Relaxed structures: AlAs0.25P0.75/In0.125Al0.75Ga0.125As on GaAs(001)

Each layer is strained to the substrate's lattice, and an alloy is one quasirandom cell.

A superlattice of the two layers (Al41As30Ga3In4P18), relaxed in r2SCAN:
96
Lattice="7.9917 0 0 0 7.9917 0 0 0 33.4416" pbc="T T T"
Al 4.027 0.014 0.661
Al 7.96 0.024 0.669
Al 0.011 3.976 0.717
Al 3.986 3.988 0.738
As 2.004 0.02 2.042
P 5.987 0 2.016
P 5.994 3.998 2.031
P 1.998 3.982 2.061
Al 5.953 1.999 3.345
Al 2.039 2.039 3.414
Al 1.999 5.959 3.396
Al 5.993 5.994 3.358
P 4.013 2.005 4.737
As 7.975 2.003 4.735
P 4.005 5.989 4.696
P 7.983 5.989 4.695
Al 4.005 4.014 6.043
Al 3.999 7.975 6.033
Al 7.984 4.052 6.074
Al 7.99 7.936 6.063
P 2.004 4.021 7.37
P 5.988 4.022 7.372
P 2.003 7.966 7.363
P 5.989 7.965 7.366
Al 1.995 1.994 8.647
Al 5.998 2 8.638
Al 2.001 5.997 8.726
Al 5.991 5.991 8.717
As 4.003 1.994 10.043
P 4.004 5.996 10.031
P 7.983 5.989 10.049
As 7.985 2 10.059
Al 7.986 4.044 11.433
Al 4.002 4.051 11.387
Al 4.039 7.934 11.397
Al 7.946 7.94 11.414
P 2.026 4.028 12.714
P 5.966 4.019 12.733
As 2.006 7.955 12.763
P 5.983 7.961 12.777
Al 5.932 2.014 14.041
Al 2.059 2.056 14.038
Al 2.019 5.928 14.145
Al 5.973 5.968 14.117
As 0.01 2.104 15.341
P 3.982 2.009 15.433
P 7.986 5.883 15.401
P 4.002 5.981 15.493
Al 3.974 0.019 16.784
Al 0.01 4.013 16.838
Al 3.986 3.975 16.81
In 0.028 7.973 16.824
As 5.988 3.903 18.203
As 5.889 0.092 18.263
As 2.005 4 18.279
As 2.112 7.988 18.36
Al 2.012 2.013 19.731
Ga 5.981 2.009 19.74
Al 2.022 5.979 19.743
In 5.968 5.979 19.744
As 0.004 2.001 21.155
As 3.992 2.01 21.178
As 0.093 5.99 21.232
As 3.895 5.988 21.278
Ga 0.011 0.014 22.614
Al 3.984 0.022 22.623
Al 0.011 3.981 22.617
Al 3.985 3.978 22.622
As 5.991 0.001 24.038
As 2.008 3.983 24.035
As 5.984 3.995 24.017
As 2 0.011 24.056
Al 2.01 2.008 25.45
Al 5.977 2.01 25.451
Al 2.013 5.981 25.452
Al 5.979 5.982 25.454
As 0.009 2.091 26.808
As 0.002 5.901 26.831
As 3.98 1.994 26.891
As 3.994 6 26.915
In 0.023 0.014 28.344
Al 3.976 0.016 28.341
Al 0.024 3.98 28.326
Al 3.973 3.982 28.325
As 5.995 3.902 29.687
As 5.896 0.096 29.808
As 1.998 3.997 29.797
As 2.1 7.99 29.898
Al 2.013 2.02 31.265
Ga 5.976 2.037 31.256
Al 2.011 5.972 31.271
In 5.984 5.957 31.254
As 3.998 2.033 32.706
As 7.986 2.015 32.673
As 0.091 5.982 32.769
As 3.906 5.967 32.784
